Relaxed structures from a DFT study of MoF6 adsorbed on chlorinated rutile TiO2(110), with 2.6 terminal Cl and 2.6 bridging Cl per nm²

They can include metastable forms and reference structures, such as a clean host or a free molecule. Learned potentials proposed many of the starting structures, and made any amorphous part.

A slab (Cl6F6H12MoO75Ti36), relaxed in r2SCAN+rVV10 with the first 54 atoms held:
136
Lattice="10.9719 0 0 3.3121 10.4601 0 0 0 32" pbc="T T F"
H 0.694 0.504 5
H 3.074 2.247 5
H 5.455 3.991 5
H 7.835 5.734 5
H 10.216 7.477 5
H 12.597 9.221 5
H 6.2 1.511 5.433
O 2.484 1.582 5.391
O 4.865 3.325 5.391
H 8.581 3.255 5.433
H 10.962 4.998 5.433
O 7.245 5.068 5.391
H 2.371 6.741 5.433
O 9.626 6.812 5.391
H 4.751 8.485 5.433
O 12.007 8.555 5.391
H 7.132 10.228 5.433
O 3.415 10.299 5.391
O 6.676 0.872 6.001
O 9.057 2.615 6.001
O 11.438 4.358 6.001
O 2.846 6.102 6.001
O 5.227 7.845 6.001
O 7.608 9.588 6.001
Ti 0 0 7.27
Ti 5.486 0 7.27
O 9.032 0.152 7.27
O 4.321 1.591 7.27
Ti 2.381 1.743 7.27
Ti 7.867 1.743 7.27
O 11.413 1.895 7.27
O 6.701 3.335 7.27
Ti 4.761 3.487 7.27
Ti 10.247 3.487 7.27
O 2.821 3.639 7.27
O 9.082 5.078 7.27
Ti 1.656 5.23 7.27
Ti 7.142 5.23 7.27
O 5.202 5.382 7.27
O 11.463 6.821 7.27
Ti 4.037 6.973 7.27
Ti 9.523 6.973 7.27
O 7.583 7.125 7.27
O 2.871 8.565 7.27
Ti 6.417 8.717 7.27
Ti 11.903 8.717 7.27
O 9.963 8.869 7.27
O 5.252 10.308 7.27
O 6.676 0.872 8.538
O 9.057 2.615 8.538
O 11.438 4.358 8.538
O 2.846 6.102 8.538
O 5.227 7.845 8.538
O 7.608 9.588 8.538
O 0.027 0 9.275
O 2.41 1.741 9.304
O 4.762 3.456 9.293
O 7.163 5.218 9.274
O 9.551 6.974 9.286
O 11.914 8.706 9.282
Ti 5.908 4.311 10.442
Ti 13.11 9.575 10.383
O 8.629 0.712 10.533
Ti 1.287 0.922 10.502
O 10.998 2.453 10.54
Ti 9.069 2.623 10.548
O 7.138 2.752 10.542
O 2.417 4.202 10.54
O 9.505 4.49 10.538
O 4.802 5.947 10.524
Ti 8.364 6.122 10.477
O 11.896 6.248 10.534
O 7.181 7.688 10.529
O 3.298 7.991 10.533
O 9.566 9.438 10.544
Ti 7.609 9.59 10.524
O 5.687 9.731 10.538
Ti 6.696 0.849 10.568
O 4.764 1.01 10.568
Ti 11.462 4.345 10.593
Ti 2.857 6.093 10.552
Ti 5.233 7.833 10.645
Ti 10.678 7.786 10.616
Ti 3.598 2.618 10.727
O 2.383 1.722 11.85
O 4.799 3.499 11.833
O 7.169 5.216 11.769
O 9.532 6.958 11.811
O 11.924 8.723 11.82
O 3.309 10.443 11.797
O 11.463 4.364 12.502
O 2.855 6.093 12.494
O 5.231 7.843 12.538
O 7.608 9.571 12.499
O 6.713 0.877 12.574
O 9.066 2.597 12.564
Ti 7.163 5.226 13.537
Ti 11.883 8.728 13.637
Ti 3.328 10.442 13.576
Ti 7.888 1.761 13.681
O 11.411 1.863 13.836
O 6.749 3.347 13.84
O 9.081 5.075 13.836
O 5.262 5.395 13.78
Ti 3.941 6.895 13.794
O 7.585 7.085 13.821
O 2.869 8.571 13.843
Ti 6.477 8.741 13.805
O 9.982 8.86 13.831
O 5.223 10.274 13.831
O 9.052 0.148 13.861
O 4.34 1.603 13.866
O 2.853 3.601 13.867
Ti 10.405 3.575 13.855
O 11.47 6.858 13.872
Ti 8.687 10.402 13.871
Ti 2.378 1.73 14.038
Ti 4.782 3.514 14.017
Ti 1.693 5.236 13.963
Ti 9.533 6.954 14.047
O 11.475 4.369 15.034
O 2.877 6.101 15.014
O 7.589 9.563 14.99
Cl 6.653 0.809 15.644
Cl 9.103 2.664 15.642
Cl 5.29 7.782 15.651
F 11.979 8.816 15.936
F 14.093 10.127 16.131
Cl 4.895 3.705 16.227
Cl 2.286 1.618 16.253
Cl 9.463 6.958 16.268
F 2.913 7.727 17.336
Mo 13.025 9.32 17.424
F 8.805 0.417 17.656
F 11.789 8.544 18.503
F 3.216 9.819 18.72

A slab (Cl6F6H12MoO75Ti36), relaxed in r2SCAN+rVV10 with the first 54 atoms held:
136
Lattice="10.9719 0 0 3.3121 10.4601 0 0 0 32" pbc="T T F"
H 0.694 0.504 5
H 3.074 2.247 5
H 5.455 3.991 5
H 7.835 5.734 5
H 10.216 7.477 5
H 12.597 9.221 5
H 6.2 1.511 5.433
O 2.484 1.582 5.391
O 4.865 3.325 5.391
H 8.581 3.255 5.433
H 10.962 4.998 5.433
O 7.245 5.068 5.391
H 2.371 6.741 5.433
O 9.626 6.812 5.391
H 4.751 8.485 5.433
O 12.007 8.555 5.391
H 7.132 10.228 5.433
O 3.415 10.299 5.391
O 6.676 0.872 6.001
O 9.057 2.615 6.001
O 11.438 4.358 6.001
O 2.846 6.102 6.001
O 5.227 7.845 6.001
O 7.608 9.588 6.001
Ti 0 0 7.27
Ti 5.486 0 7.27
O 9.032 0.152 7.27
O 4.321 1.591 7.27
Ti 2.381 1.743 7.27
Ti 7.867 1.743 7.27
O 11.413 1.895 7.27
O 6.701 3.335 7.27
Ti 4.761 3.487 7.27
Ti 10.247 3.487 7.27
O 2.821 3.639 7.27
O 9.082 5.078 7.27
Ti 1.656 5.23 7.27
Ti 7.142 5.23 7.27
O 5.202 5.382 7.27
O 11.463 6.821 7.27
Ti 4.037 6.973 7.27
Ti 9.523 6.973 7.27
O 7.583 7.125 7.27
O 2.871 8.565 7.27
Ti 6.417 8.717 7.27
Ti 11.903 8.717 7.27
O 9.963 8.869 7.27
O 5.252 10.308 7.27
O 6.676 0.872 8.538
O 9.057 2.615 8.538
O 11.438 4.358 8.538
O 2.846 6.102 8.538
O 5.227 7.845 8.538
O 7.608 9.588 8.538
O 0.027 0.001 9.275
O 2.411 1.741 9.304
O 4.762 3.456 9.293
O 7.163 5.218 9.274
O 9.551 6.974 9.286
O 11.914 8.706 9.282
Ti 5.907 4.311 10.443
Ti 13.108 9.577 10.383
O 8.629 0.711 10.533
Ti 1.288 0.921 10.502
O 10.998 2.453 10.54
Ti 9.071 2.621 10.548
O 7.138 2.752 10.542
O 2.417 4.202 10.54
O 9.505 4.49 10.538
O 4.801 5.947 10.525
Ti 8.367 6.118 10.476
O 11.895 6.248 10.534
O 7.181 7.688 10.528
O 3.298 7.992 10.533
O 9.566 9.438 10.544
Ti 7.611 9.586 10.524
O 5.687 9.731 10.538
Ti 6.694 0.853 10.568
O 4.764 1.01 10.568
Ti 11.465 4.344 10.593
Ti 2.856 6.098 10.552
Ti 5.235 7.833 10.645
Ti 10.677 7.787 10.616
Ti 3.598 2.619 10.727
O 2.383 1.722 11.85
O 4.8 3.5 11.833
O 7.169 5.216 11.769
O 9.532 6.958 11.811
O 11.924 8.722 11.82
O 3.31 10.443 11.796
O 11.464 4.364 12.501
O 2.855 6.093 12.495
O 5.231 7.844 12.538
O 7.608 9.571 12.499
O 6.713 0.877 12.574
O 9.066 2.597 12.564
Ti 7.163 5.226 13.537
Ti 11.883 8.727 13.637
Ti 3.328 10.444 13.576
Ti 7.889 1.761 13.681
O 11.41 1.863 13.834
O 6.749 3.347 13.84
O 9.082 5.076 13.835
O 5.261 5.395 13.78
Ti 3.941 6.896 13.793
O 7.584 7.086 13.821
O 2.869 8.571 13.843
Ti 6.478 8.74 13.806
O 9.983 8.861 13.832
O 5.223 10.275 13.83
O 9.052 0.148 13.86
O 4.34 1.603 13.866
O 2.853 3.603 13.867
Ti 10.404 3.577 13.854
O 11.47 6.859 13.873
Ti 8.686 10.403 13.87
Ti 2.377 1.73 14.037
Ti 4.782 3.515 14.018
Ti 1.694 5.236 13.962
Ti 9.533 6.956 14.046
O 11.475 4.37 15.033
O 2.876 6.102 15.014
O 7.589 9.564 14.989
Cl 6.653 0.81 15.644
Cl 9.103 2.664 15.642
Cl 5.291 7.782 15.652
F 11.979 8.819 15.937
F 14.094 10.13 16.127
Cl 4.896 3.707 16.228
Cl 2.286 1.621 16.252
Cl 9.463 6.96 16.268
F 2.914 7.73 17.333
Mo 13.028 9.325 17.423
F 8.807 0.421 17.654
F 11.795 8.549 18.507
F 3.223 9.824 18.715

A slab (Cl6F6H12MoO75Ti36), relaxed in r2SCAN+rVV10 with the first 54 atoms held:
136
Lattice="10.9719 0 0 3.3121 10.4601 0 0 0 32" pbc="T T F"
H 0.694 0.504 5
H 3.074 2.247 5
H 5.455 3.991 5
H 7.835 5.734 5
H 10.216 7.477 5
H 12.597 9.221 5
H 6.2 1.511 5.433
O 2.484 1.582 5.391
O 4.865 3.325 5.391
H 8.581 3.255 5.433
H 10.962 4.998 5.433
O 7.245 5.068 5.391
H 2.371 6.741 5.433
O 9.626 6.812 5.391
H 4.751 8.485 5.433
O 12.007 8.555 5.391
H 7.132 10.228 5.433
O 3.415 10.299 5.391
O 6.676 0.872 6.001
O 9.057 2.615 6.001
O 11.438 4.358 6.001
O 2.846 6.102 6.001
O 5.227 7.845 6.001
O 7.608 9.588 6.001
Ti 0 0 7.27
Ti 5.486 0 7.27
O 9.032 0.152 7.27
O 4.321 1.591 7.27
Ti 2.381 1.743 7.27
Ti 7.867 1.743 7.27
O 11.413 1.895 7.27
O 6.701 3.335 7.27
Ti 4.761 3.487 7.27
Ti 10.247 3.487 7.27
O 2.821 3.639 7.27
O 9.082 5.078 7.27
Ti 1.656 5.23 7.27
Ti 7.142 5.23 7.27
O 5.202 5.382 7.27
O 11.463 6.821 7.27
Ti 4.037 6.973 7.27
Ti 9.523 6.973 7.27
O 7.583 7.125 7.27
O 2.871 8.565 7.27
Ti 6.417 8.717 7.27
Ti 11.903 8.717 7.27
O 9.963 8.869 7.27
O 5.252 10.308 7.27
O 6.676 0.872 8.538
O 9.057 2.615 8.538
O 11.438 4.358 8.538
O 2.846 6.102 8.538
O 5.227 7.845 8.538
O 7.608 9.588 8.538
O 0.035 0.006 9.261
O 2.418 1.746 9.298
O 4.77 3.463 9.302
O 7.163 5.219 9.293
O 9.535 6.962 9.291
O 11.904 8.699 9.266
Ti 13.114 9.575 10.348
O 8.63 0.71 10.523
Ti 1.297 0.926 10.493
O 10.998 2.452 10.539
O 7.138 2.753 10.546
O 2.418 4.203 10.546
Ti 5.917 4.315 10.462
O 9.502 4.488 10.544
O 4.803 5.947 10.53
Ti 8.346 6.106 10.522
O 11.895 6.249 10.531
O 7.18 7.686 10.537
O 3.3 7.994 10.522
O 9.567 9.437 10.543
Ti 7.609 9.589 10.53
O 5.687 9.731 10.538
Ti 6.697 0.852 10.569
O 4.765 1.01 10.57
Ti 9.071 2.62 10.554
Ti 11.462 4.346 10.594
Ti 2.86 6.098 10.559
Ti 10.662 7.774 10.576
Ti 3.602 2.624 10.72
Ti 5.237 7.831 10.659
O 2.383 1.718 11.835
O 4.8 3.5 11.843
O 7.169 5.218 11.826
O 9.537 6.961 11.816
O 11.94 8.728 11.772
O 14.273 10.435 11.765
O 11.45 4.368 12.497
O 2.87 6.107 12.498
O 5.232 7.832 12.549
O 7.604 9.563 12.502
O 6.716 0.891 12.575
O 9.053 2.601 12.571
Ti 3.324 10.451 13.534
Ti 7.16 5.231 13.623
Ti 11.894 8.733 13.556
Ti 7.884 1.763 13.7
O 4.328 1.589 13.849
O 11.4 1.862 13.793
O 2.831 3.592 13.828
O 5.261 5.395 13.835
Ti 3.937 6.902 13.83
O 11.499 6.872 13.821
Ti 6.478 8.739 13.822
O 10.001 8.883 13.77
O 5.213 10.268 13.799
O 9.056 0.136 13.873
O 6.743 3.342 13.886
Ti 10.393 3.587 13.861
O 9.093 5.091 13.88
Ti 1.694 5.234 13.95
O 7.596 7.095 13.869
O 2.86 8.586 13.879
Ti 8.688 10.407 13.868
Ti 2.359 1.723 14.024
Ti 4.762 3.501 13.994
Ti 9.559 6.981 14.016
O 11.479 4.372 15.029
O 2.87 6.086 15.022
O 7.591 9.569 14.993
Cl 6.679 0.77 15.651
Cl 9.145 2.61 15.652
Cl 5.232 7.847 15.677
Cl 2.185 1.562 16.225
Cl 4.707 3.572 16.197
Cl 9.73 7.18 16.216
F 7.249 5.263 16.309
F 7.036 3.382 18.101
F 9.123 4.891 18.084
Mo 7.326 5.183 18.179
F 5.53 5.489 18.281
F 7.59 6.986 18.252
F 7.416 5.087 19.996

A slab (Cl6F6H12MoO75Ti36), relaxed in r2SCAN+rVV10 with the first 54 atoms held:
136
Lattice="10.9719 0 0 3.3121 10.4601 0 0 0 32" pbc="T T F"
H 0.694 0.504 5
H 3.074 2.247 5
H 5.455 3.991 5
H 7.835 5.734 5
H 10.216 7.477 5
H 12.597 9.221 5
H 6.2 1.511 5.433
O 2.484 1.582 5.391
O 4.865 3.325 5.391
H 8.581 3.255 5.433
H 10.962 4.998 5.433
O 7.245 5.068 5.391
H 2.371 6.741 5.433
O 9.626 6.812 5.391
H 4.751 8.485 5.433
O 12.007 8.555 5.391
H 7.132 10.228 5.433
O 3.415 10.299 5.391
O 6.676 0.872 6.001
O 9.057 2.615 6.001
O 11.438 4.358 6.001
O 2.846 6.102 6.001
O 5.227 7.845 6.001
O 7.608 9.588 6.001
Ti 0 0 7.27
Ti 5.486 0 7.27
O 9.032 0.152 7.27
O 4.321 1.591 7.27
Ti 2.381 1.743 7.27
Ti 7.867 1.743 7.27
O 11.413 1.895 7.27
O 6.701 3.335 7.27
Ti 4.761 3.487 7.27
Ti 10.247 3.487 7.27
O 2.821 3.639 7.27
O 9.082 5.078 7.27
Ti 1.656 5.23 7.27
Ti 7.142 5.23 7.27
O 5.202 5.382 7.27
O 11.463 6.821 7.27
Ti 4.037 6.973 7.27
Ti 9.523 6.973 7.27
O 7.583 7.125 7.27
O 2.871 8.565 7.27
Ti 6.417 8.717 7.27
Ti 11.903 8.717 7.27
O 9.963 8.869 7.27
O 5.252 10.308 7.27
O 6.676 0.872 8.538
O 9.057 2.615 8.538
O 11.438 4.358 8.538
O 2.846 6.102 8.538
O 5.227 7.845 8.538
O 7.608 9.588 8.538
O 0.034 0.008 9.287
O 2.395 1.731 9.31
O 4.761 3.456 9.288
O 7.164 5.22 9.275
O 9.546 6.972 9.278
O 11.926 8.718 9.284
Ti 5.922 4.32 10.441
Ti 13.127 9.591 10.412
O 8.627 0.713 10.535
Ti 1.266 0.909 10.517
Ti 9.063 2.628 10.546
O 7.135 2.754 10.537
O 2.415 4.201 10.539
O 9.501 4.49 10.534
O 4.8 5.945 10.523
Ti 8.368 6.131 10.497
O 11.896 6.251 10.52
O 7.18 7.686 10.529
O 3.3 7.993 10.53
O 9.568 9.439 10.536
Ti 7.607 9.595 10.531
Ti 6.698 0.843 10.575
O 4.759 1.008 10.562
O 10.998 2.453 10.55
Ti 11.461 4.344 10.591
Ti 2.855 6.101 10.558
Ti 5.235 7.829 10.649
Ti 10.682 7.785 10.571
O 5.686 9.733 10.55
Ti 3.615 2.635 10.68
O 4.797 3.494 11.814
O 7.164 5.215 11.768
O 9.542 6.965 11.796
O 11.928 8.72 11.803
O 3.305 10.438 11.842
O 2.394 1.73 11.857
O 11.449 4.386 12.491
O 2.844 6.111 12.491
O 5.22 7.834 12.539
O 7.622 9.559 12.5
O 6.705 0.87 12.572
O 9.052 2.592 12.559
Ti 7.163 5.232 13.541
Ti 11.892 8.735 13.589
Ti 7.892 1.747 13.683
Ti 3.346 10.458 13.682
O 11.419 1.894 13.789
O 6.731 3.345 13.835
O 2.85 3.614 13.819
Ti 10.396 3.578 13.847
O 9.077 5.087 13.823
O 5.256 5.382 13.781
Ti 3.929 6.905 13.816
O 7.587 7.084 13.813
Ti 6.468 8.747 13.798
O 9.993 8.864 13.838
O 5.251 10.282 13.791
O 9.037 0.137 13.889
O 4.341 1.597 13.85
Ti 2.405 1.772 13.86
O 11.478 6.876 13.888
O 2.851 8.575 13.9
Ti 8.695 10.392 13.891
Ti 4.8 3.52 14.018
Ti 1.677 5.253 13.953
Ti 9.531 6.963 14.06
O 11.464 4.375 15.019
O 2.874 6.078 15.016
O 7.583 9.551 14.99
Cl 9.033 2.698 15.606
Cl 5.284 7.712 15.629
Cl 6.668 0.773 15.658
F 2.294 1.687 15.747
F 0.242 0.166 15.846
Cl 4.816 3.643 16.228
Cl 9.473 6.971 16.267
F 5.662 10.098 16.991
F 11.417 2.522 17.058
Mo 1.11 0.873 17.502
F 10.327 0.657 18.009
Cl 2.649 2.138 18.576
F 4.536 10.361 19.061
